Relaxed surfaces of SbSiTe3 (R-3)

Miller indices refer to the conventional cell with roughly a = 7.3 Å, c = 22.4 Å. A slab's termination, or an adsorbate's site, needn't be the most stable one. Unless it was free, the lattice is the bulk crystal's, which may come from another functional.

A (0001) slab (4 Sb, 4 Si and 12 Te atoms), relaxed in r2SCAN+D4:
20
Lattice="7.2117 0 0 -3.6058 6.2455 0 0 0 25.4629" pbc="T T F"
Te 2.385 0 7.137
Te -1.192 2.065 7.137
Te 2.414 4.18 7.137
Si 0 0 7.949
Sb 3.606 2.082 9.086
Sb 0 4.164 9.083
Si 0 0 10.251
Te 4.819 -0.001 11.046
Te 1.196 2.073 11.046
Te -2.409 4.173 11.046
Te -1.196 2.091 14.417
Te 2.393 4.164 14.417
Te -1.197 6.236 14.417
Si 0 4.164 15.212
Sb 0 0 16.38
Sb 3.606 2.082 16.377
Si 0 4.164 17.514
Te 1.192 2.099 18.326
Te -2.385 4.164 18.326
Te 1.192 6.229 18.326
